Relaxed surfaces of Cu2InBSe4 (I-4)

Miller indices refer to the conventional cell with roughly a = 5.5 Å, c = 10.8 Å. A slab's termination, or an adsorbate's site, needn't be the most stable one. Unless it was free, the lattice is the bulk crystal's, which may come from another functional.

A (101) slab (3 B, 6 Cu, 3 In and 12 Se atoms), relaxed in PBEsol with the first 10 atoms held:
24
Lattice="5.4572 0 0 -2.7286 6.0559 0 0 0 28.3936" pbc="T T F"
Se -1.606 5.61 11.48
Cu 2.729 3.597 12.042
Se 4.138 1.713 12.348
Cu 0 6.01 13.26
Se 1.606 4.341 13.995
In 0 2.368 14.478
Se 1.32 0.265 15.216
B 2.729 4.781 15.696
Se 3.851 3.151 16.352
Cu 2.729 1.138 16.914
Se -1.191 3.921 7.171
Cu 2.801 5.334 8.035
Cu 2.945 2.788 8.747
Se 4.269 0.75 9.172
In -0.202 4.785 9.419
Se 1.23 2.779 10.357
B -0.01 1.151 10.847
Se 1.479 5.359 17.253
Cu -0.018 3.677 18.088
Se 1.476 1.884 18.786
In -2.58 5.756 19.453
B 3.082 2.008 19.925
Se -1.274 3.637 20.187
Se 3.61 0.437 20.95

A (102) slab (6 B, 12 Cu, 6 In and 24 Se atoms), relaxed in PBEsol with the first 16 atoms held:
48
Lattice="5.4572 0 0 0 15.3636 0 0 0 24.4171" pbc="T T F"
Se 1.409 5.726 11.011
Cu 0 3.769 11.318
Cu 0 7.61 11.318
B 0 11.451 11.318
In 0 15.292 11.318
Se 1.122 9.697 11.423
Se 1.32 13.064 11.352
Se 1.606 1.952 11.486
Se 4.138 11.469 12.931
B 2.729 1.83 13.238
In 2.729 5.671 13.238
Cu 2.729 9.512 13.238
Cu 2.729 13.353 13.238
Se 3.851 0.077 13.344
Se 4.048 3.443 13.272
Se 4.335 7.696 13.406
Se 1.319 9.554 6.982
Se 1.288 1.429 7.29
Se 1.342 13.657 7.374
Se 1.769 5.828 7.617
Cu 0.588 11.534 7.927
Cu 0.348 7.701 8.003
B 0.364 15.192 8.023
In 0.536 3.685 8.281
Se 4.126 15.309 9.091
In 2.533 9.626 9.212
Cu 2.633 1.893 9.251
B 2.76 5.795 9.398
Cu 2.678 13.264 9.36
Se 3.995 7.422 9.471
Se 3.797 3.946 9.568
Se 4.347 11.544 9.563
Se 1.413 1.974 14.86
Se 1.351 9.146 15.136
Cu 5.436 0.085 15.195
B 5.452 7.545 15.199
In 5.387 11.26 15.213
Se 1.092 5.762 15.262
Se 1.467 13.461 15.262
Cu 5.04 3.861 15.395
In 3.371 1.853 16.533
Cu 3.114 5.69 16.516
Cu 3.186 9.536 16.488
B 3.005 13.324 16.467
Se 4.423 7.621 16.917
Se 3.748 11.657 17.243
Se 4.118 14.801 17.172
Se 4.219 3.932 17.602

A (110) slab (3 B, 6 Cu, 3 In and 12 Se atoms), relaxed in PBEsol with the first 8 atoms held:
24
Lattice="6.6422 0 0 -2.1586 6.2817 0 0 0 24.3295" pbc="T T F"
Se 0.867 3.873 11.029
Cu 3.321 0 11.168
B -1.079 3.141 11.168
Se 5.503 1.062 11.308
Se 4.701 3.928 12.895
Cu 0 0 13.098
In 2.242 3.141 13.098
Se 2.297 0.56 13.301
Se 5.324 0.704 7.121
Se 1.234 4.244 7.109
B 1.496 6.055 7.799
Cu -0.606 2.943 7.869
Se 2.51 0.828 9.052
Cu 2.097 3.214 9.076
In 0.053 0.013 9.224
Se 4.484 3.709 9.496
Se 5.266 0.808 14.888
B 3.35 0.024 15.022
Cu 5.338 3.274 15.174
Se 1.081 4.221 15.173
Cu 2.78 3.146 16.305
In -1.872 5.816 16.363
Se 2.511 0.805 16.705
Se 4.695 3.597 17.477
